Relaxed structures from a DFT study of an O vacancy near the interface of amorphous HfO2 on amorphous InGaZn4O7

They can include metastable forms and reference structures, such as a clean host or a free molecule. Learned potentials proposed many of the starting structures, and made any amorphous part.

A periodic cell (Ga11Hf40In11O156Zn44), relaxed in r2SCAN:
262
Lattice="11 0 0 0 11 0 0 0 26.5684" pbc="T T T"
O 4.405 8.595 0.09
O 10.94 7.111 0.546
O 2.961 6.448 0.633
In 1.463 2.534 0.851
O 6.755 8.97 0.932
O 9.708 9.49 0.88
Zn 7.323 7.112 1.123
Zn 0.118 10.809 1.057
O 1.895 9.992 1.229
O 6.159 5.554 1.302
Zn 2.88 8.37 1.421
Zn 5.871 1.801 1.467
O 1.265 4.495 1.468
O 5.165 10.979 1.499
In 7.976 10.508 1.605
O 10.83 1.586 2.009
Zn 4.41 5.996 1.987
Zn 3.309 0.064 2.109
Zn 10.142 7.909 2.191
O 7.773 1.457 2.274
O 2.601 1.85 2.472
Zn 5.515 9.15 2.537
O 5.335 3.273 2.561
O 8.859 4.14 2.669
Zn 6.882 4.369 2.71
Ga 9.265 2.377 2.768
O 8.391 7.266 2.785
O 4.204 7.804 2.853
Zn 1.432 5.189 3.224
O 3.417 5.425 3.608
O 0.072 6.527 3.638
O 7.018 9.977 3.589
Zn 0.946 1.847 3.713
In 3.699 3.216 3.764
O 10.226 9.191 3.909
O 3.96 10.568 3.966
In 8.997 5.72 4.13
Zn 5.748 0.234 4.418
O 1.67 3.537 4.428
O 9.916 1.888 4.502
O 2.152 8.37 4.537
Zn 8.174 8.709 4.475
O 7.042 4.892 4.625
Ga 3.573 7.047 4.615
Zn 10.094 10.955 4.725
Ga 0.369 7.967 4.769
O 5.003 2.059 5.036
O 1.241 0.308 5.07
Ga 2.711 10.041 5.149
Zn 6.341 3.369 5.502
O 8.226 7.211 5.677
O 5.014 7.406 5.712
Zn 1.006 4.701 5.912
O 10.007 4.973 5.867
Zn 9.518 3.074 6.102
Zn 6.479 6.151 6.11
O 8.839 10.4 6.105
O 2.351 6.113 6.232
O 5.963 10.845 6.423
Ga 1.153 1.361 6.623
O 0.06 7.941 6.578
O 7.733 2.429 6.748
Zn 4.656 1.337 6.793
Zn 5.306 8.98 6.799
O 0.415 2.998 6.914
O 5.306 4.509 6.887
O 3.244 9.502 6.877
Ga 7.649 0.517 6.957
In 9.408 6.577 7.336
Zn 10.147 9.565 7.342
O 2.821 1.145 7.393
Zn 3.663 5.315 7.462
Zn 1.948 7.678 7.537
O 0.078 0.287 7.684
O 7.564 5.581 8.01
In 6.56 3.69 8.437
Ga 2.612 10.48 8.446
O 5.184 2.049 8.549
O 6.257 8.374 8.474
Zn 0.568 3.878 8.702
O 10.647 5.582 8.74
O 9.356 8.41 8.746
O 7.663 0.299 8.787
O 3.422 6.915 8.844
O 2.534 4.153 8.878
O 1.448 9.092 8.866
Zn 3.273 2.38 9.182
Ga 0.158 0.928 9.413
Zn 4.517 8.376 9.524
Zn 5.724 0.54 9.612
O 4.133 10.291 9.635
In 6.657 6.52 9.672
O 1.971 0.824 9.811
O 10.575 2.594 9.798
In 7.68 9.378 9.827
O 5.284 4.936 10.086
In 10.891 8.911 10.269
In 3.207 5.507 10.418
O 10.085 10.859 10.404
Zn 8.203 1.385 10.471
O 7.308 3.138 10.466
Ga 10.237 5.898 10.472
O 8.382 6.134 10.916
O 5.857 8.143 11.032
O 3.974 2.153 11.1
O 0.492 7.101 11.107
O 6.826 10.994 11.154
Zn 5.516 3.391 11.377
In 3.233 0.069 11.464
O 8.901 8.855 11.519
Zn 10.723 2.599 11.749
Zn 8.37 4.274 11.661
O 10.372 4.531 11.731
O 1.632 9.784 11.968
O 2.191 4.642 12.135
Zn 2.039 7.92 12.141
O 3.672 6.8 12.17
Zn 9.367 10.61 12.247
O 9.077 1.581 12.336
Zn 2.579 2.76 12.265
Zn 8.34 7.359 12.569
Ga 5.158 7.755 12.699
O 1.007 1.742 12.924
Zn 6.329 10.89 13.013
Zn 0.5 5.461 13.081
O 5.149 4.019 13.226
O 4.378 0.268 13.251
Zn 3.509 5.138 13.548
O 6.615 6.935 13.483
O 8.246 4.119 13.615
Zn 1.024 10.78 13.674
O 1.373 7.145 13.789
O 6.649 1.691 13.907
Ga 8.377 2.295 13.934
O 9.584 6.629 13.917
O 10.194 9.95 13.88
Zn 6.534 5.019 14.062
O 3.027 2.803 14.248
O 7.157 9.601 14.265
Zn 10.731 8.119 14.356
O 4.54 8.284 14.477
O 10.977 4.218 14.647
Hf 4.915 2.282 14.729
O 2.194 9.706 14.914
Zn 4.091 10.247 14.895
Hf 1.166 2.61 14.956
O 9.399 1.512 15.25
Hf 9.326 5.204 15.364
O 3.115 5.7 15.384
Hf 2.548 7.668 15.406
Hf 8.754 10.322 15.377
Hf 6.575 7.837 15.529
O 0.988 0.805 15.592
O 7.322 5.88 15.686
O 5.149 3.763 16.04
O 4.741 0.746 16.077
O 8.467 8.34 16.119
O 0.678 7.874 16.186
O 8.222 3.715 16.257
O 7.533 0.47 16.525
O 10.272 9.938 16.611
O 1.916 3.276 16.731
O 5.36 6.609 16.945
O 5.819 9.141 16.917
Hf 1.325 10.256 16.886
Hf 3.406 4.646 17.142
O 9.836 6.001 17.139
O 2.948 8.783 17.144
Hf 8.75 2.032 17.287
Hf 6.661 4.716 17.418
Hf 10.131 8 17.509
Hf 5.871 0.101 17.689
O 2 0.679 18.067
O 10.287 3.489 18.081
Hf 4.491 7.932 18.177
O 10.226 0.991 18.278
O 2.977 6.259 18.28
O 7.283 2.913 18.385
Hf 0.956 2.29 18.493
O 4.916 4.297 18.495
O 0.369 9.367 18.66
O 7.711 5.837 18.756
O 8.755 8.679 18.905
O 7.566 0.371 18.975
O 4.796 9.875 18.973
O 2.356 3.82 19.14
O 5.098 1.494 19.186
Hf 9.608 5.109 19.197
O 0.268 6.819 19.281
Hf 9.394 10.606 19.594
O 5.651 7.417 19.816
Hf 4.212 3.227 20.084
Hf 1.845 5.668 20.083
Hf 7.683 7.686 20.301
Hf 7.257 2.022 20.38
O 8.699 3.664 20.418
Hf 1.105 8.787 20.405
O 0.708 1.984 20.488
O 2.768 7.558 20.606
O 2.428 10.314 20.587
Hf 4.385 10.975 20.561
O 0.011 4.653 20.705
O 9.048 1.153 20.84
O 9.016 6.409 20.939
O 5.906 3.443 21.098
O 10.912 10.355 21.065
O 3.379 1.672 21.206
O 3.546 4.955 21.184
O 8.383 9.526 21.27
O 6.199 0.511 21.402
Hf 10.115 2.76 21.547
Hf 4.71 7.389 21.67
Hf 1.623 0.719 21.888
O 4.731 9.452 21.89
O 6.732 7.995 22.15
O 10.985 7.989 22.055
O 1.409 5.93 22.307
Hf 10.211 5.917 22.512
O 7.798 2.518 22.646
O 5.757 5.889 22.599
Hf 6.62 10.046 22.721
O 10.853 1.159 22.93
O 1.706 3.191 22.909
Hf 9.925 9.869 22.87
Hf 6.537 4.077 22.992
O 1.638 9.721 23.044
Hf 2.917 4.629 23.131
O 10.302 3.957 23.185
O 8.279 5.489 23.449
O 3.591 7.305 23.359
Hf 1.562 7.702 23.471
O 8.311 10.892 23.542
O 4.615 3.48 23.62
O 2.356 0.973 23.834
O 8.87 8.256 23.763
Hf 7.122 7.088 24.1
O 5.745 0.59 24.203
Hf 0.541 2.441 24.505
O 10.954 6.721 24.467
O 6.099 8.899 24.491
Hf 7.75 1.497 24.654
O 2.443 5.669 24.821
O 10.777 9.695 24.77
Hf 4.075 1.88 24.86
Zn 9.149 4.129 24.9
O 7.196 3.574 24.973
O 9.548 2.092 25.082
Hf 1.86 10.408 25.101
O 5.614 6.086 25.216
O 2.131 8.367 25.301
Hf 3.92 7.122 25.466
O 2.412 2.926 25.576
O 10.995 4.103 25.722
Hf 9.85 8.111 25.662
O 3.701 0.028 25.761
O 8.175 7.035 25.913
O 0.809 0.908 26.053
Hf 5.583 10.171 26.07
O 7.323 0.345 26.288
Zn 5.927 4.39 26.284
O 5.142 2.584 26.366
Hf 1.093 5.651 26.399

A periodic cell (Ga11Hf40In11O156Zn44), relaxed in r2SCAN:
262
Lattice="11 0 0 0 11 0 0 0 26.5684" pbc="T T T"
O 4.392 8.616 0.115
O 10.943 7.116 0.545
O 2.954 6.471 0.646
In 1.465 2.517 0.857
O 6.766 8.971 0.915
O 9.712 9.492 0.879
Zn 7.329 7.109 1.108
Zn 0.142 10.791 1.052
O 6.168 5.547 1.315
Zn 5.885 1.8 1.444
Zn 2.864 8.369 1.432
O 1.87 9.974 1.412
O 1.279 4.484 1.472
O 5.166 10.981 1.516
In 7.981 10.513 1.586
O 10.845 1.574 2.024
Zn 4.414 6.003 1.967
Zn 3.319 0.059 2.146
Zn 10.154 7.914 2.18
O 7.784 1.446 2.301
O 2.612 1.852 2.486
Zn 5.529 9.148 2.505
O 5.372 3.248 2.59
O 8.883 4.123 2.673
Zn 6.905 4.363 2.705
Ga 9.283 2.36 2.776
O 8.408 7.248 2.781
O 4.231 7.802 2.856
Zn 1.45 5.178 3.224
O 3.433 5.423 3.609
O 0.089 6.51 3.647
O 7.038 9.958 3.584
Zn 0.964 1.832 3.729
In 3.716 3.21 3.758
O 10.233 9.174 3.921
O 3.974 10.566 3.999
In 9.027 5.699 4.128
Zn 5.769 0.226 4.402
O 1.695 3.528 4.434
Zn 8.184 8.663 4.435
O 9.933 1.87 4.514
O 2.169 8.343 4.547
O 7.075 4.867 4.631
Ga 3.615 7.056 4.584
Zn 10.105 10.934 4.743
Ga 0.382 7.952 4.774
O 1.252 0.293 5.097
O 5.006 2.051 5.051
Ga 2.717 10.02 5.161
Zn 6.35 3.351 5.491
O 8.26 7.188 5.669
O 5.04 7.386 5.694
Zn 1.023 4.676 5.923
O 10.03 4.947 5.863
Zn 9.542 3.053 6.114
Zn 6.509 6.139 6.105
O 8.894 10.413 6.16
O 2.352 6.072 6.282
O 5.996 10.837 6.393
O 0.074 7.93 6.58
Ga 1.175 1.328 6.664
Zn 4.664 1.292 6.799
O 7.753 2.409 6.758
Zn 5.337 8.981 6.755
O 0.44 2.972 6.918
O 5.345 4.505 6.879
O 3.259 9.469 6.868
Ga 7.663 0.495 6.987
In 9.452 6.566 7.331
O 2.842 1.117 7.425
Zn 10.189 9.557 7.401
Zn 3.69 5.266 7.473
Zn 1.967 7.634 7.563
O 0.148 0.255 7.755
O 7.63 5.507 7.978
O 6.352 8.296 8.327
In 6.578 3.647 8.426
O 5.229 2.021 8.521
Ga 2.656 10.43 8.474
Zn 0.659 3.864 8.708
O 10.68 5.539 8.72
O 7.657 0.257 8.806
O 3.482 6.85 8.845
O 9.388 8.372 8.769
O 2.622 4.09 8.894
O 1.473 9.04 8.88
Zn 3.313 2.286 9.27
Zn 4.627 8.314 9.407
Ga 0.296 0.879 9.5
O 4.257 10.217 9.486
In 6.74 6.456 9.611
Zn 5.699 0.591 9.725
O 10.752 2.568 9.822
In 7.665 9.336 9.812
O 2.095 0.695 9.902
O 5.367 4.879 10.038
In 10.925 8.92 10.342
O 7.385 3.099 10.415
In 3.298 5.452 10.439
O 10.079 10.88 10.4
Zn 8.262 1.327 10.461
Ga 10.274 5.884 10.454
O 8.427 6.109 10.888
O 6.028 8.027 10.855
O 4.148 2.05 11.082
O 0.534 7.06 11.072
O 6.85 10.98 11.192
Zn 5.593 3.354 11.378
O 8.914 8.858 11.5
Zn 8.424 4.247 11.627
In 3.463 10.562 11.593
O 10.419 4.522 11.715
Zn 10.802 2.603 11.771
O 1.474 9.702 11.942
O 2.278 4.516 12.081
O 3.716 6.77 12.135
Zn 2.07 7.869 12.132
Zn 9.342 10.621 12.248
O 9.111 1.62 12.319
Zn 2.741 2.57 12.278
Zn 8.24 7.388 12.534
Ga 5.043 8.069 12.541
O 1.061 1.744 12.949
Zn 0.594 5.417 13.037
Zn 6.237 10.935 13.036
O 5.187 4.023 13.188
O 4.316 0.508 13.426
O 6.472 7.103 13.405
Zn 3.53 5.116 13.544
O 8.224 4.169 13.564
Zn 0.999 10.811 13.64
O 1.361 7.117 13.775
O 6.667 1.722 13.9
Ga 8.379 2.346 13.904
Zn 6.506 5.157 13.943
O 9.514 6.698 13.871
O 10.159 9.989 13.885
O 3.038 2.921 14.27
Zn 10.721 8.14 14.297
O 7.097 9.672 14.282
O 10.964 4.258 14.611
O 4.465 8.329 14.617
Hf 4.918 2.288 14.725
O 2.147 9.756 14.892
Hf 1.176 2.663 14.954
Zn 4.062 10.297 14.959
O 9.382 1.568 15.229
Hf 9.298 5.27 15.301
O 3.105 5.734 15.372
Hf 2.544 7.705 15.393
Hf 8.712 10.366 15.374
Hf 6.5 7.89 15.48
O 0.966 0.871 15.616
O 7.276 5.937 15.595
O 5.13 3.815 16.038
O 4.736 0.81 16.141
O 0.632 7.964 16.146
O 8.425 8.392 16.099
O 8.206 3.789 16.226
O 7.533 0.522 16.549
O 10.216 10.014 16.632
O 1.905 3.317 16.744
O 5.81 9.169 16.941
Hf 1.278 10.284 16.864
O 5.357 6.622 16.963
Hf 3.407 4.678 17.121
O 9.807 6.048 17.088
O 2.908 8.806 17.147
Hf 8.754 2.105 17.242
Hf 6.633 4.76 17.369
Hf 10.073 8.045 17.456
Hf 5.866 0.12 17.706
O 1.955 0.693 18.078
O 10.285 3.543 18.056
Hf 4.469 7.964 18.168
O 10.181 1.052 18.297
O 7.265 2.919 18.345
O 2.963 6.277 18.283
Hf 0.939 2.317 18.489
O 4.908 4.319 18.495
O 0.329 9.38 18.648
O 7.702 5.866 18.735
O 8.733 8.693 18.905
O 7.518 0.338 19.015
O 4.758 9.901 18.983
O 5.104 1.52 19.217
O 2.335 3.834 19.168
Hf 9.594 5.142 19.173
O 0.247 6.812 19.275
Hf 9.37 10.627 19.572
O 5.625 7.432 19.814
Hf 4.201 3.259 20.076
Hf 1.831 5.69 20.073
Hf 7.229 2.028 20.345
Hf 7.659 7.692 20.283
O 8.673 3.669 20.386
Hf 1.079 8.808 20.385
O 0.665 2.016 20.494
O 2.74 7.581 20.608
O 2.404 10.334 20.576
Hf 4.366 10.996 20.571
O 10.97 4.68 20.725
O 9.009 1.153 20.848
O 8.987 6.419 20.935
O 5.898 3.453 21.104
O 10.887 10.371 21.053
O 3.346 1.698 21.188
O 3.556 5.004 21.181
O 8.36 9.533 21.28
O 6.175 0.534 21.43
Hf 10.056 2.769 21.549
Hf 4.689 7.392 21.661
Hf 1.594 0.746 21.854
O 4.711 9.458 21.891
O 10.961 8.002 22.047
O 6.71 7.995 22.145
O 1.398 5.949 22.307
Hf 10.209 5.913 22.478
O 5.735 5.899 22.63
O 7.821 2.542 22.656
Hf 6.604 10.046 22.709
Hf 9.894 9.882 22.849
O 10.843 1.173 22.937
O 1.717 3.242 22.94
Hf 6.532 4.085 22.983
O 1.626 9.737 23.016
Hf 2.935 4.675 23.13
O 10.293 3.96 23.193
O 8.266 5.496 23.441
O 3.567 7.302 23.356
Hf 1.538 7.72 23.458
O 4.611 3.493 23.631
O 8.288 10.9 23.552
O 2.363 0.998 23.799
O 8.84 8.273 23.771
Hf 7.106 7.091 24.092
O 5.723 0.606 24.229
Hf 0.531 2.472 24.496
O 10.95 6.732 24.465
O 6.065 8.904 24.494
Hf 7.747 1.513 24.65
O 10.769 9.692 24.748
O 2.447 5.681 24.843
Hf 4.061 1.894 24.86
Zn 9.133 4.149 24.894
O 7.179 3.584 24.974
Hf 1.84 10.434 25.028
O 9.538 2.104 25.095
O 5.598 6.115 25.244
O 2.135 8.408 25.285
Hf 3.906 7.156 25.464
O 2.39 2.924 25.591
Hf 9.845 8.108 25.643
O 10.975 4.119 25.73
O 3.667 0.036 25.77
O 8.178 7.019 25.907
O 0.806 0.895 26.052
Hf 5.561 10.188 26.06
O 7.294 0.38 26.305
Zn 5.909 4.405 26.271
O 5.111 2.607 26.384
Hf 1.089 5.646 26.403

A periodic cell (Ga11Hf40In11O156Zn44, charge +2), relaxed in r2SCAN:
262
Lattice="11 0 0 0 11 0 0 0 26.5684" pbc="T T T"
O 4.412 8.592 0.117
O 2.962 6.458 0.645
O 10.952 7.113 0.554
In 1.475 2.53 0.843
O 6.77 8.97 0.936
O 9.719 9.492 0.891
Zn 0.141 10.8 1.048
Zn 7.328 7.109 1.112
O 6.163 5.55 1.313
Zn 2.868 8.365 1.415
O 1.883 9.979 1.356
Zn 5.884 1.796 1.461
O 1.28 4.488 1.478
O 5.167 10.977 1.519
In 7.985 10.516 1.591
O 10.846 1.583 2.019
Zn 4.414 6.008 1.979
Zn 3.317 0.061 2.134
Zn 10.157 7.918 2.184
O 7.788 1.452 2.289
O 2.614 1.857 2.474
Zn 5.52 9.155 2.513
O 5.376 3.249 2.604
O 8.876 4.138 2.676
Zn 6.904 4.37 2.699
Ga 9.283 2.374 2.759
O 8.408 7.259 2.789
O 4.217 7.81 2.873
Zn 1.45 5.188 3.225
O 3.431 5.429 3.62
O 7.021 9.973 3.596
Zn 0.963 1.842 3.707
O 0.089 6.523 3.666
In 3.707 3.214 3.75
O 10.219 9.189 3.939
O 3.961 10.583 4.006
In 9.023 5.71 4.123
Zn 5.753 0.213 4.433
O 1.689 3.526 4.445
Zn 8.166 8.666 4.411
O 9.92 1.894 4.51
O 7.064 4.891 4.633
Ga 3.589 7.069 4.593
O 2.16 8.375 4.586
Zn 10.072 10.963 4.709
Ga 0.374 7.971 4.785
O 1.246 0.317 5.085
O 5.004 2.056 5.055
Ga 2.709 10.053 5.174
Zn 6.329 3.373 5.468
O 8.229 7.214 5.676
O 4.986 7.39 5.762
Zn 1.005 4.69 5.911
O 10.004 4.965 5.877
Zn 9.514 3.068 6.095
Zn 6.487 6.162 6.078
O 8.838 10.472 6.129
O 2.314 6.107 6.242
O 5.944 10.84 6.456
Ga 1.158 1.36 6.63
O 0.052 7.964 6.598
Zn 4.645 1.337 6.8
O 7.716 2.45 6.776
O 0.41 2.989 6.932
O 5.314 4.508 6.887
Zn 5.267 8.969 6.858
O 3.227 9.527 6.917
Ga 7.619 0.535 6.982
In 9.413 6.581 7.32
Zn 10.104 9.581 7.319
O 2.823 1.167 7.421
Zn 3.704 5.392 7.409
Zn 1.956 7.701 7.537
O 0.128 0.252 7.704
O 7.564 5.587 8.012
In 6.565 3.697 8.42
O 6.199 8.387 8.522
Ga 2.596 10.492 8.489
O 5.177 2.071 8.561
Zn 0.567 3.904 8.701
O 10.641 5.605 8.731
O 3.472 6.932 8.749
O 9.29 8.426 8.724
O 7.619 0.311 8.809
O 2.517 4.193 8.932
O 1.472 9.077 8.932
Zn 3.26 2.42 9.166
Ga 0.146 0.955 9.408
Zn 5.681 0.559 9.631
In 6.681 6.549 9.648
Zn 4.472 8.364 9.711
O 4.105 10.302 9.717
O 1.957 0.865 9.815
O 10.556 2.618 9.781
In 7.638 9.405 9.868
O 5.295 5.003 10.104
In 10.82 8.93 10.212
O 7.307 3.163 10.44
In 3.223 5.613 10.38
O 10.046 10.89 10.371
Zn 8.178 1.387 10.488
Ga 10.241 5.926 10.464
O 8.394 6.132 10.896
O 3.951 2.215 11.096
O 0.459 7.157 11.084
O 6.12 8.143 11.061
O 6.784 0.027 11.166
Zn 5.518 3.431 11.357
In 3.174 0.172 11.501
O 8.928 8.878 11.505
Zn 8.4 4.285 11.645
O 3.682 7.404 11.584
Zn 10.703 2.619 11.734
O 10.444 4.563 11.71
O 1.565 9.942 12.008
Zn 1.951 8.072 12.112
Zn 2.548 2.895 12.213
O 2.38 4.834 12.178
Zn 9.428 10.627 12.247
O 9.075 1.59 12.322
Zn 8.312 7.385 12.552
Ga 5.174 7.759 12.634
O 1.038 1.844 12.886
Zn 6.338 10.898 13.032
Zn 0.527 5.52 13.071
O 4.374 0.283 13.245
O 5.193 4.005 13.208
O 6.582 6.894 13.455
O 8.274 4.113 13.575
O 1.43 7.177 13.728
Zn 1.012 10.809 13.735
Zn 3.528 4.888 13.789
O 6.665 1.689 13.919
Ga 8.394 2.299 13.945
O 9.586 6.64 13.88
O 10.191 9.945 13.878
Zn 6.565 4.993 14.07
O 3.034 2.869 14.228
O 7.161 9.581 14.231
Zn 10.739 8.113 14.348
O 4.519 8.251 14.376
O 0.006 4.257 14.615
Hf 4.925 2.249 14.734
O 2.213 9.698 14.925
Zn 4.105 10.222 14.887
Hf 1.159 2.633 14.959
O 9.437 1.511 15.233
Hf 9.34 5.219 15.354
O 3.094 5.701 15.442
Hf 2.542 7.67 15.404
Hf 8.757 10.294 15.383
O 1.019 0.799 15.543
Hf 6.57 7.826 15.508
O 7.336 5.876 15.666
O 5.14 3.757 16.013
O 4.737 0.732 16.061
O 0.667 7.813 16.141
O 8.456 8.334 16.113
O 8.238 3.706 16.21
O 7.547 0.466 16.506
O 10.302 9.912 16.587
O 1.908 3.274 16.722
O 5.369 6.611 16.925
O 5.784 9.15 16.855
Hf 1.346 10.263 16.896
O 9.834 5.993 17.13
O 2.941 8.771 17.145
Hf 3.395 4.642 17.205
Hf 8.769 2.033 17.269
Hf 6.671 4.704 17.404
Hf 10.154 7.984 17.516
Hf 5.881 0.1 17.686
O 2.006 0.702 18.047
O 10.285 3.483 18.065
Hf 4.503 7.927 18.168
O 10.234 0.975 18.261
O 2.998 6.269 18.316
O 7.29 2.9 18.352
Hf 0.946 2.296 18.505
O 4.933 4.281 18.491
O 0.406 9.346 18.64
O 7.71 5.817 18.735
O 8.769 8.67 18.896
O 7.564 0.356 18.963
O 4.822 9.868 18.961
O 2.361 3.832 19.127
O 5.11 1.49 19.176
Hf 9.605 5.106 19.197
O 0.259 6.801 19.261
Hf 9.39 10.601 19.591
O 5.654 7.415 19.813
Hf 4.218 3.226 20.099
Hf 1.834 5.669 20.112
Hf 7.686 7.694 20.307
Hf 7.256 2.015 20.362
O 8.697 3.651 20.399
Hf 1.114 8.798 20.412
O 0.695 1.991 20.489
O 2.751 7.553 20.644
O 2.431 10.325 20.569
Hf 4.391 10.971 20.551
O 0.001 4.653 20.715
O 9.041 1.144 20.832
O 9.005 6.4 20.937
O 5.916 3.436 21.096
O 10.909 10.354 21.053
O 3.381 1.673 21.188
O 3.545 4.942 21.192
O 8.383 9.52 21.262
O 6.199 0.514 21.402
Hf 10.091 2.756 21.562
Hf 4.714 7.382 21.673
Hf 1.622 0.729 21.876
O 4.729 9.45 21.882
O 10.986 7.976 22.05
O 6.731 7.997 22.156
O 1.409 5.914 22.319
Hf 10.205 5.917 22.517
O 7.828 2.522 22.644
O 5.766 5.885 22.606
Hf 6.607 10.048 22.726
O 10.856 1.153 22.933
O 1.707 3.183 22.906
Hf 9.926 9.863 22.864
Hf 6.546 4.071 22.991
O 1.628 9.718 23.016
Hf 2.921 4.617 23.145
O 10.305 3.955 23.197
O 3.599 7.3 23.363
O 8.282 5.484 23.456
Hf 1.57 7.694 23.463
O 8.309 10.881 23.542
O 4.623 3.472 23.622
O 2.385 0.968 23.81
O 8.878 8.244 23.76
Hf 7.125 7.084 24.1
O 5.744 0.585 24.209
Hf 0.54 2.447 24.503
O 10.967 6.72 24.476
O 6.086 8.893 24.5
Hf 7.762 1.492 24.652
O 2.455 5.673 24.834
O 10.781 9.695 24.765
Hf 4.083 1.875 24.866
Zn 9.148 4.127 24.909
O 7.195 3.563 24.972
O 9.554 2.085 25.094
Hf 1.86 10.415 25.053
O 5.619 6.09 25.229
O 2.15 8.387 25.289
Hf 3.928 7.132 25.467
O 2.411 2.926 25.564
O 10.996 4.099 25.735
Hf 9.861 8.106 25.656
O 3.692 0.022 25.773
O 8.185 7.033 25.915
O 0.827 0.898 26.055
Hf 5.576 10.169 26.071
O 7.31 0.358 26.297
Zn 5.924 4.391 26.275
O 5.129 2.592 26.387
Hf 1.098 5.647 26.402
